Relaxed structures from a DFT study of Zn on Ga's site at the I2 stacking fault on (0001) in GaN (P63mc)

They can include metastable forms and reference structures, such as a clean host or a free molecule. Learned potentials proposed many of the starting structures, and made any amorphous part.

A guest at one site (Ga119N120Zn, charge -1), relaxed in r2SCAN:
240
Lattice="9.551 -5.5143 0 0 11.0286 0 -1.5918 -0.9191 25.9299" pbc="T T T"
Ga 4.776 -2.758 0
Ga 7.959 -2.758 0
Ga 0 -0.001 0
Ga 3.184 0 0.001
Ga 6.368 -0.001 0
Ga 1.593 2.756 0.001
Ga 4.775 2.756 0.001
Ga 7.96 2.757 0
Ga 0 5.514 0
Ga 3.184 5.514 0
Ga 6.368 5.513 0
Ga 1.592 8.27 0
N 4.775 -2.759 1.944
N 7.959 -2.757 1.944
N -0.001 -0.001 1.943
N 3.184 -0.001 1.944
N 6.369 -0.001 1.943
N 1.592 2.756 1.944
N 4.776 2.756 1.944
N 7.96 2.757 1.944
N -0.001 5.514 1.944
N 3.184 5.515 1.943
N 6.368 5.514 1.944
N 1.592 8.27 1.944
Ga 6.368 -3.677 2.597
Ga 1.592 -0.919 2.595
Ga 4.776 -0.919 2.595
Ga 7.959 -0.92 2.597
Ga 0 1.837 2.595
Ga 3.184 1.837 2.603
Ga 6.367 1.837 2.595
Ga 1.592 4.595 2.595
Ga 4.775 4.595 2.595
Ga 7.959 4.595 2.597
Ga 0 7.352 2.597
Ga 3.184 7.352 2.597
N 6.368 -3.677 4.54
N 1.588 -0.921 4.533
N 4.78 -0.921 4.533
N 7.961 -0.921 4.541
N -0.003 1.835 4.533
N 3.184 1.837 4.539
N 6.371 1.835 4.533
N 1.593 4.599 4.533
N 4.775 4.599 4.533
N 7.958 4.594 4.541
N 0 7.352 4.54
N 3.184 7.354 4.541
Ga 4.776 -2.755 5.191
Ga 7.962 -2.76 5.191
Ga 0.002 0 5.189
Ga 3.184 -0.002 5.204
Ga 6.366 0 5.189
Ga 1.591 2.757 5.204
Ga 4.777 2.757 5.204
Ga 7.957 2.754 5.191
Ga 0.003 5.513 5.191
Ga 3.184 5.512 5.189
Ga 6.365 5.513 5.191
Ga 1.591 8.274 5.191
N 4.78 -2.768 7.138
N 7.948 -2.756 7.138
N 3.184 -0.067 7.113
N 0.001 0 7.136
N 6.367 0 7.136
N 1.534 2.79 7.113
N 4.834 2.79 7.113
N 7.971 2.758 7.138
N -0.007 5.523 7.138
N 3.184 5.513 7.136
N 6.374 5.523 7.138
N 1.587 8.26 7.138
Ga 6.367 -3.677 7.777
Ga 1.607 -0.915 7.769
Ga 4.761 -0.915 7.769
Ga 7.957 -0.918 7.771
Ga 0.011 1.848 7.769
Zn 3.184 1.837 7.783
Ga 6.357 1.848 7.769
Ga 1.589 4.58 7.769
Ga 4.779 4.58 7.769
Ga 7.962 4.596 7.771
Ga 3.184 7.349 7.771
Ga 0 7.352 7.777
N 6.368 -3.677 9.734
N 1.593 -0.922 9.731
N 4.775 -0.922 9.731
N 7.959 -0.919 9.73
N -0.002 1.839 9.731
N 6.37 1.839 9.731
N 1.59 4.596 9.731
N 4.778 4.596 9.731
N 7.96 4.595 9.73
N 0 7.352 9.734
N 3.184 7.351 9.73
N 3.184 1.838 9.805
Ga 4.775 -2.755 10.36
Ga 7.962 -2.758 10.36
Ga 0.005 0.002 10.356
Ga 3.184 0.014 10.361
Ga 6.363 0.002 10.356
Ga 1.605 2.749 10.361
Ga 4.763 2.749 10.361
Ga 7.957 2.756 10.36
Ga 0.002 5.512 10.36
Ga 3.184 5.509 10.356
Ga 6.366 5.512 10.36
Ga 1.593 8.273 10.36
N 4.775 -2.76 12.324
N 7.958 -2.756 12.323
N 0.002 0 12.322
N 3.184 -0.01 12.336
N 6.366 0 12.322
N 1.584 2.761 12.336
N 4.784 2.761 12.336
N 7.961 2.758 12.324
N -0.002 5.514 12.324
N 3.184 5.512 12.321
N 6.37 5.514 12.324
N 1.593 8.268 12.324
Ga 7.962 -4.595 12.954
Ga 3.184 -1.841 12.96
Ga 6.366 -1.837 12.954
Ga 1.595 0.92 12.955
Ga 4.773 0.92 12.955
Ga 7.957 0.92 12.954
Ga -0.002 3.677 12.96
Ga 3.184 3.672 12.955
Ga 6.37 3.677 12.96
Ga 1.592 6.43 12.954
Ga 4.776 6.43 12.954
Ga 0.002 9.191 12.954
N 7.96 -4.595 14.916
N 3.184 -1.842 14.921
N 6.367 -1.839 14.916
N 1.592 0.918 14.919
N 4.776 0.918 14.919
N 7.959 0.919 14.916
N -0.003 3.677 14.921
N 3.184 3.676 14.919
N 6.371 3.677 14.921
N 1.592 6.432 14.916
N 4.776 6.432 14.916
N 0.001 9.19 14.916
Ga 6.368 -3.677 15.552
Ga 1.593 -0.92 15.554
Ga 4.775 -0.92 15.554
Ga 7.957 -0.919 15.554
Ga 0.001 1.838 15.554
Ga 3.184 1.837 15.553
Ga 6.367 1.838 15.554
Ga 1.592 4.594 15.554
Ga 4.776 4.594 15.554
Ga 7.962 4.596 15.554
Ga 3.184 7.349 15.554
Ga 0 7.352 15.552
N 6.368 -3.677 17.509
N 1.592 -0.92 17.51
N 4.776 -0.92 17.51
N 7.959 -0.919 17.51
N 0 1.838 17.51
N 3.184 1.837 17.51
N 6.368 1.838 17.51
N 1.592 4.595 17.51
N 4.776 4.595 17.51
N 7.961 4.595 17.51
N 0 7.352 17.509
N 3.184 7.35 17.51
Ga 7.96 -4.596 18.146
Ga 3.184 -1.839 18.146
Ga 6.367 -1.839 18.146
Ga 1.592 0.918 18.146
Ga 4.776 0.918 18.146
Ga 7.959 0.919 18.146
Ga 0 3.676 18.146
Ga 3.184 3.675 18.146
Ga 6.368 3.676 18.146
Ga 1.592 6.432 18.146
Ga 4.776 6.432 18.146
Ga 0.001 9.19 18.146
N 7.959 -4.596 20.1
N 3.184 -1.839 20.099
N 6.368 -1.839 20.1
N 1.592 0.918 20.1
N 4.776 0.918 20.1
N 7.96 0.918 20.1
N 0 3.676 20.099
N 3.184 3.676 20.1
N 6.368 3.676 20.1
N 1.592 6.433 20.1
N 4.776 6.433 20.1
N 0 9.19 20.1
Ga 6.368 -3.677 20.74
Ga 1.592 -0.92 20.74
Ga 4.776 -0.92 20.74
Ga 7.959 -0.92 20.74
Ga 0 1.837 20.74
Ga 3.184 1.837 20.74
Ga 6.368 1.837 20.74
Ga 1.592 4.594 20.74
Ga 4.776 4.594 20.74
Ga 7.96 4.595 20.74
Ga 0 7.352 20.74
Ga 3.184 7.352 20.74
N 6.368 -3.677 22.69
N 1.592 -0.92 22.69
N 4.776 -0.92 22.69
N 7.959 -0.92 22.69
N 0 1.837 22.69
N 3.184 1.837 22.69
N 6.368 1.837 22.69
N 1.592 4.594 22.69
N 4.776 4.594 22.69
N 7.96 4.595 22.69
N 0 7.352 22.69
N 3.184 7.352 22.69
Ga 7.96 -4.596 23.335
Ga 3.184 -1.839 23.335
Ga 6.368 -1.839 23.335
Ga 1.592 0.918 23.335
Ga 4.776 0.918 23.335
Ga 7.959 0.918 23.335
Ga 0 3.675 23.335
Ga 3.184 3.675 23.335
Ga 6.368 3.675 23.334
Ga 1.592 6.433 23.335
Ga 4.776 6.433 23.335
Ga 0 9.19 23.335
N 7.959 -4.596 25.282
N 3.184 -1.839 25.282
N 6.368 -1.839 25.281
N 1.592 0.918 25.281
N 4.776 0.918 25.282
N 7.959 0.918 25.282
N 0 3.675 25.282
N 3.184 3.675 25.282
N 6.367 3.675 25.281
N 1.592 6.433 25.281
N 4.776 6.433 25.282
N 0 9.19 25.282

A guest at one site (Ga119N120Zn, charge -1), relaxed in r2SCAN:
240
Lattice="9.551 -5.5143 0 0 11.0286 0 -1.5918 -0.9191 25.9299" pbc="T T T"
N 4.775 -2.759 1.953
N 7.957 -2.756 1.953
N 0 0 1.952
N 3.183 -0.009 1.964
N 6.367 0 1.952
N 1.583 2.762 1.964
N 4.783 2.762 1.964
N 7.96 2.758 1.953
N -0.002 5.515 1.953
N 3.183 5.514 1.952
N 6.368 5.515 1.953
N 1.591 8.27 1.953
Ga 6.367 -3.676 2.583
Ga 1.592 -0.92 2.586
Ga 4.775 -0.92 2.586
Ga 7.958 -0.918 2.583
Ga -0.001 1.839 2.586
Ga 3.183 1.838 2.572
Ga 6.367 1.839 2.586
Ga 1.59 4.595 2.586
Ga 4.776 4.595 2.586
Ga 7.96 4.596 2.583
Ga 0 7.353 2.583
Ga 3.183 7.351 2.583
N 6.367 -3.676 4.543
N 1.59 -0.92 4.546
N 4.777 -0.92 4.546
N 7.959 -0.919 4.543
N -0.002 1.837 4.546
N 3.183 1.838 4.54
N 6.369 1.837 4.546
N 1.591 4.598 4.546
N 4.775 4.598 4.546
N 7.958 4.595 4.543
N 0 7.353 4.543
N 3.183 7.353 4.543
Ga 4.775 -2.757 5.177
Ga 7.958 -2.757 5.177
Ga -0.001 0 5.178
Ga 3.183 0.001 5.173
Ga 6.368 0 5.178
Ga 1.592 2.757 5.173
Ga 4.774 2.757 5.173
Ga 7.959 2.757 5.177
Ga -0.001 5.515 5.177
Ga 3.183 5.515 5.178
Ga 6.367 5.515 5.177
Ga 1.591 8.271 5.177
N 4.775 -2.757 7.134
N 7.958 -2.757 7.134
N -0.001 0 7.134
N 3.183 0 7.132
N 6.367 0 7.134
N 1.591 2.757 7.132
N 4.775 2.757 7.132
N 7.959 2.758 7.134
N -0.001 5.515 7.134
N 3.183 5.515 7.134
N 6.367 5.515 7.134
N 1.591 8.271 7.134
Ga 6.367 -3.676 7.771
Ga 1.592 -0.919 7.769
Ga 4.775 -0.919 7.769
Ga 7.959 -0.919 7.771
Ga 0 1.839 7.769
Ga 3.183 1.838 7.768
Ga 6.367 1.839 7.769
Ga 1.591 4.595 7.769
Ga 4.775 4.595 7.769
Ga 7.959 4.595 7.771
Ga 0 7.353 7.771
Ga 3.183 7.352 7.771
N 6.367 -3.676 9.724
N 1.591 -0.919 9.724
N 4.775 -0.919 9.724
N 7.959 -0.919 9.724
N 0 1.838 9.724
N 3.183 1.838 9.723
N 6.367 1.838 9.724
N 1.591 4.595 9.724
N 4.775 4.595 9.724
N 7.959 4.595 9.725
N 0 7.353 9.724
N 3.183 7.353 9.725
Ga 4.775 -2.757 10.363
Ga 7.959 -2.757 10.363
Ga 0 0 10.363
Ga 3.183 0 10.362
Ga 6.367 0 10.363
Ga 1.592 2.757 10.362
Ga 4.775 2.757 10.362
Ga 7.959 2.757 10.363
Ga 0 5.514 10.363
Ga 3.183 5.514 10.363
Ga 6.367 5.514 10.363
Ga 1.591 8.272 10.363
N 4.775 -2.757 12.315
N 7.959 -2.757 12.315
N -0.001 0 12.315
N 3.183 0 12.315
N 6.367 0 12.315
N 1.591 2.757 12.315
N 4.775 2.757 12.315
N 7.959 2.757 12.315
N 0 5.514 12.315
N 3.183 5.514 12.315
N 6.367 5.515 12.315
N 1.591 8.272 12.315
Ga 7.959 -4.595 12.961
Ga 3.183 -1.838 12.961
Ga 6.367 -1.838 12.96
Ga 1.591 0.919 12.961
Ga 4.775 0.919 12.961
Ga 7.959 0.919 12.961
Ga 0 3.676 12.961
Ga 3.183 3.676 12.961
Ga 6.367 3.676 12.96
Ga 1.591 6.434 12.96
Ga 4.775 6.434 12.961
Ga -0.001 9.191 12.961
N 7.959 -4.595 14.91
N 3.183 -1.838 14.91
N 6.367 -1.838 14.909
N 1.591 0.919 14.909
N 4.775 0.919 14.909
N 7.959 0.919 14.91
N -0.001 3.676 14.91
N 3.183 3.676 14.909
N 6.366 3.676 14.909
N 1.591 6.434 14.909
N 4.775 6.434 14.91
N -0.001 9.191 14.91
Ga 6.367 -3.676 15.56
Ga 1.591 -0.918 15.561
Ga 4.775 -0.919 15.56
Ga 7.958 -0.919 15.56
Ga 0 1.838 15.561
Ga 3.183 1.838 15.561
Ga 6.367 1.838 15.56
Ga 1.591 4.596 15.56
Ga 4.775 4.595 15.56
Ga 7.958 4.595 15.56
Ga 0 7.352 15.56
Ga 3.183 7.352 15.56
N 6.366 -3.675 17.505
N 1.591 -0.919 17.504
N 4.776 -0.919 17.503
N 7.958 -0.919 17.505
N 0 1.838 17.504
N 3.183 1.838 17.504
N 6.367 1.839 17.505
N 1.591 4.597 17.503
N 4.776 4.596 17.505
N 7.958 4.595 17.503
N 0 7.352 17.505
N 3.183 7.352 17.505
Ga 7.959 -4.595 18.155
Ga 3.183 -1.838 18.155
Ga 6.367 -1.838 18.157
Ga 1.591 0.919 18.163
Ga 4.775 0.919 18.155
Ga 7.959 0.919 18.157
Ga 0 3.677 18.155
Ga 3.183 3.677 18.155
Ga 6.367 3.676 18.157
Ga 1.591 6.433 18.157
Ga 4.775 6.434 18.157
Ga -0.001 9.191 18.155
N 7.955 -4.598 20.094
N 3.187 -1.84 20.094
N 6.369 -1.839 20.101
N 1.591 0.919 20.1
N 4.779 0.916 20.094
N 7.959 0.919 20.1
N 0 3.681 20.094
N 3.182 3.681 20.094
N 6.365 3.675 20.101
N 1.591 6.436 20.101
N 4.775 6.434 20.1
N -0.005 9.189 20.094
Ga 4.773 -0.918 20.749
Ga 1.591 4.594 20.749
Ga 7.96 4.596 20.749
Ga 6.369 -3.678 20.752
Ga 1.591 -0.92 20.764
Ga 7.962 -0.92 20.752
Ga -0.001 1.839 20.764
Ga 3.184 1.839 20.764
Ga 6.365 1.836 20.752
Ga 4.772 4.595 20.752
Ga -0.001 7.355 20.752
Ga 3.184 7.355 20.752
N 6.355 -3.675 22.698
N 1.591 -0.986 22.674
N 4.775 -0.919 22.697
N 7.952 -0.909 22.698
N 6.378 1.84 22.698
N -0.058 1.872 22.674
N 3.241 1.872 22.674
N 1.591 4.595 22.697
N 4.782 4.605 22.698
N 7.959 4.596 22.697
N -0.005 7.342 22.698
N 3.188 7.342 22.698
Ga 7.97 -4.585 23.329
Ga 3.169 -1.833 23.329
Ga 6.365 -1.837 23.332
Zn 1.591 0.919 23.344
Ga 4.764 0.93 23.329
Ga 7.959 0.919 23.337
Ga -0.004 3.662 23.329
Ga 3.187 3.662 23.329
Ga 6.369 3.678 23.332
Ga 1.591 6.431 23.332
Ga 4.775 6.434 23.337
Ga 0.014 9.195 23.329
N 7.957 -4.594 25.291
N 3.183 -1.84 25.291
N 6.366 -1.838 25.29
N 4.777 0.92 25.291
N 7.959 0.919 25.294
N -0.002 3.678 25.291
N 3.185 3.678 25.291
N 6.368 3.677 25.29
N 1.591 6.433 25.29
N 4.775 6.434 25.294
N -0.001 9.188 25.291
N 1.591 0.919 25.367
Ga 3.182 -3.674 25.922
Ga 6.369 -3.677 25.922
Ga -1.588 -0.917 25.919
Ga 1.591 -0.905 25.923
Ga 4.771 -0.917 25.919
Ga 0.011 1.832 25.922
Ga 3.172 1.832 25.922
Ga 6.364 1.838 25.922
Ga -1.591 4.594 25.922
Ga 1.591 4.591 25.919
Ga 4.773 4.594 25.922
Ga 0 7.355 25.922

A guest at one site (Ga119N120Zn, charge -1), relaxed in r2SCAN:
240
Lattice="9.551 -5.5143 0 0 11.0286 0 -1.5918 -0.9191 25.9299" pbc="T T T"
Zn 0 0 0.006
Ga 6.368 0 -0.001
Ga 3.184 5.514 -0.001
N 4.776 -2.757 1.953
N 7.959 -2.755 1.953
N 0 0 2.03
N 3.186 -0.001 1.953
N 6.368 0 1.956
N 1.592 2.76 1.953
N 4.775 2.757 1.953
N 7.957 2.756 1.953
N 0 5.515 1.953
N 3.184 5.514 1.956
N 6.365 5.513 1.953
N 1.594 8.27 1.953
Ga 6.371 -3.678 2.581
Ga 1.58 -0.912 2.585
Ga 4.773 -0.918 2.584
Ga 7.96 -0.921 2.584
Ga 0 1.825 2.585
Ga 3.18 1.836 2.581
Ga 6.369 1.84 2.584
Ga 1.591 4.593 2.584
Ga 4.778 4.596 2.584
Ga 7.971 4.602 2.585
Ga 0 7.357 2.581
Ga 3.182 7.354 2.584
N 6.368 -3.676 4.544
N 4.777 -0.92 4.545
N 7.959 -0.917 4.545
N 3.184 1.838 4.544
N 6.366 1.837 4.545
N 1.592 4.597 4.545
N 4.774 4.595 4.545
N 0 7.353 4.544
N 3.185 7.352 4.545
N 1.6 -0.924 4.556
N 0 1.848 4.556
N 7.951 4.591 4.556
Ga 4.777 -2.758 5.175
Ga 7.96 -2.756 5.178
Ga 0 0 5.164
Ga 3.184 -0.001 5.178
Ga 6.368 0 5.175
Ga 1.591 2.758 5.178
Ga 4.775 2.757 5.175
Ga 7.958 2.757 5.178
Ga 0 5.516 5.175
Ga 3.184 5.514 5.175
Ga 6.367 5.513 5.178
Ga 1.593 8.272 5.178
N 4.775 -2.757 7.135
N 7.957 -2.756 7.138
N 0 0 7.132
N 3.186 0.001 7.138
N 6.368 0 7.135
N 1.594 2.758 7.138
N 4.776 2.758 7.135
N 7.959 2.755 7.138
N 0 5.514 7.135
N 3.184 5.514 7.135
N 6.366 5.516 7.138
N 1.592 8.269 7.138
Ga 6.367 -3.676 7.77
Ga 1.591 -0.918 7.765
Ga 4.776 -0.919 7.769
Ga 7.959 -0.919 7.769
Ga 0 1.837 7.765
Ga 3.185 1.839 7.77
Ga 6.367 1.838 7.769
Ga 1.592 4.596 7.769
Ga 4.775 4.595 7.769
Ga 7.96 4.596 7.765
Ga 0 7.352 7.77
Ga 3.184 7.352 7.769
N 6.367 -3.676 9.726
N 1.592 -0.919 9.724
N 4.776 -0.919 9.726
N 7.96 -0.918 9.726
N 0 1.838 9.724
N 3.184 1.838 9.726
N 6.367 1.838 9.726
N 1.592 4.596 9.726
N 4.775 4.595 9.726
N 7.959 4.595 9.724
N 0 7.352 9.726
N 3.184 7.352 9.726
Ga 4.776 -2.757 10.361
Ga 7.96 -2.757 10.36
Ga 0 0 10.359
Ga 3.184 0 10.36
Ga 6.368 0 10.361
Ga 1.592 2.757 10.36
Ga 4.776 2.757 10.361
Ga 7.959 2.758 10.36
Ga 0 5.515 10.361
Ga 3.184 5.514 10.361
Ga 6.368 5.514 10.36
Ga 1.592 8.272 10.36
N 4.776 -2.757 12.317
N 7.96 -2.757 12.316
N 0 0 12.315
N 3.184 0 12.316
N 6.368 0 12.317
N 1.592 2.757 12.316
N 4.776 2.757 12.317
N 7.959 2.757 12.316
N 0 5.514 12.317
N 3.184 5.514 12.317
N 6.368 5.514 12.316
N 1.592 8.272 12.316
Ga 7.96 -4.595 12.957
Ga 3.184 -1.838 12.958
Ga 6.368 -1.838 12.958
Ga 1.592 0.919 12.957
Ga 4.776 0.919 12.958
Ga 7.959 0.919 12.958
Ga 0 3.676 12.958
Ga 3.184 3.676 12.958
Ga 6.368 3.676 12.958
Ga 1.592 6.434 12.958
Ga 4.776 6.433 12.958
Ga 0 9.191 12.957
N 7.959 -4.595 14.91
N 3.184 -1.838 14.91
N 6.368 -1.838 14.91
N 1.592 0.919 14.91
N 4.776 0.919 14.91
N 7.959 0.919 14.91
N 0 3.676 14.91
N 3.184 3.676 14.91
N 6.367 3.676 14.91
N 1.592 6.433 14.91
N 4.776 6.433 14.91
N 0 9.191 14.91
Ga 6.368 -3.676 15.557
Ga 1.592 -0.919 15.557
Ga 4.776 -0.919 15.557
Ga 7.959 -0.919 15.557
Ga 0 1.838 15.557
Ga 3.184 1.838 15.557
Ga 6.367 1.838 15.557
Ga 1.592 4.595 15.557
Ga 4.776 4.595 15.557
Ga 7.959 4.595 15.557
Ga 0 7.353 15.557
Ga 3.184 7.353 15.557
N 6.368 -3.676 17.504
N 1.592 -0.919 17.504
N 4.776 -0.919 17.504
N 7.959 -0.919 17.504
N 0 1.838 17.504
N 3.184 1.838 17.503
N 6.367 1.838 17.504
N 1.592 4.595 17.504
N 4.775 4.595 17.504
N 7.959 4.595 17.503
N 0 7.352 17.504
N 3.184 7.353 17.504
Ga 7.959 -4.596 18.153
Ga 3.184 -1.838 18.152
Ga 6.368 -1.838 18.152
Ga 1.592 0.919 18.152
Ga 4.775 0.919 18.152
Ga 7.959 0.919 18.152
Ga 0 3.676 18.152
Ga 3.184 3.676 18.152
Ga 6.368 3.677 18.153
Ga 1.592 6.433 18.152
Ga 4.775 6.434 18.152
Ga 0 9.191 18.153
N 7.959 -4.595 20.096
N 3.185 -1.839 20.097
N 6.368 -1.837 20.097
N 1.593 0.92 20.095
N 4.775 0.919 20.097
N 7.959 0.918 20.095
N 0 3.677 20.097
N 3.183 3.676 20.097
N 6.368 3.676 20.096
N 1.593 6.433 20.097
N 4.775 6.434 20.095
N 0 9.191 20.096
Ga 6.367 -3.676 20.747
Ga 1.592 -0.919 20.747
Ga 4.776 -0.919 20.749
Ga 7.959 -0.919 20.749
Ga 0 1.838 20.747
Ga 3.184 1.838 20.749
Ga 6.368 1.838 20.747
Ga 1.592 4.595 20.749
Ga 4.776 4.596 20.747
Ga 0 7.352 20.747
Ga 3.184 7.352 20.749
Ga 7.959 4.595 20.755
N 6.363 -3.675 22.686
N 1.595 -0.916 22.686
N 4.776 -0.919 22.692
N 7.959 -0.921 22.694
N 0.004 1.84 22.686
N 3.186 1.839 22.694
N 6.368 1.834 22.686
N 1.592 4.595 22.692
N 4.772 4.598 22.686
N 7.959 4.595 22.692
N -0.001 7.348 22.686
N 3.182 7.354 22.694
Ga 3.182 -1.836 23.344
Ga 6.367 -1.841 23.344
Ga 1.59 0.918 23.342
Ga 4.779 0.92 23.344
Ga 7.959 0.921 23.342
Ga 0.001 3.673 23.344
Ga 3.186 3.678 23.344
Ga 1.589 6.434 23.344
Ga 4.777 6.433 23.342
Ga 7.959 -4.594 23.357
Ga 6.367 3.676 23.357
Ga 0.001 9.19 23.357
N 7.959 -4.528 25.266
N 3.196 -1.839 25.29
N 6.363 -1.827 25.29
N 1.592 0.919 25.289
N 4.769 0.91 25.29
N 7.959 0.92 25.289
N 6.31 3.643 25.266
N 0.005 3.687 25.29
N 3.172 3.675 25.29
N 1.599 6.424 25.29
N 4.776 6.433 25.289
N 0.058 9.157 25.266
Ga 3.186 -3.677 25.924
Ga 6.382 -3.68 25.921
Ga 1.581 -0.929 25.921
Ga -0.014 1.834 25.921
Ga 3.182 1.837 25.924
Ga 6.364 1.853 25.921
Ga -1.592 4.598 25.924
Ga 4.787 4.585 25.921
Ga 0.003 7.367 25.921
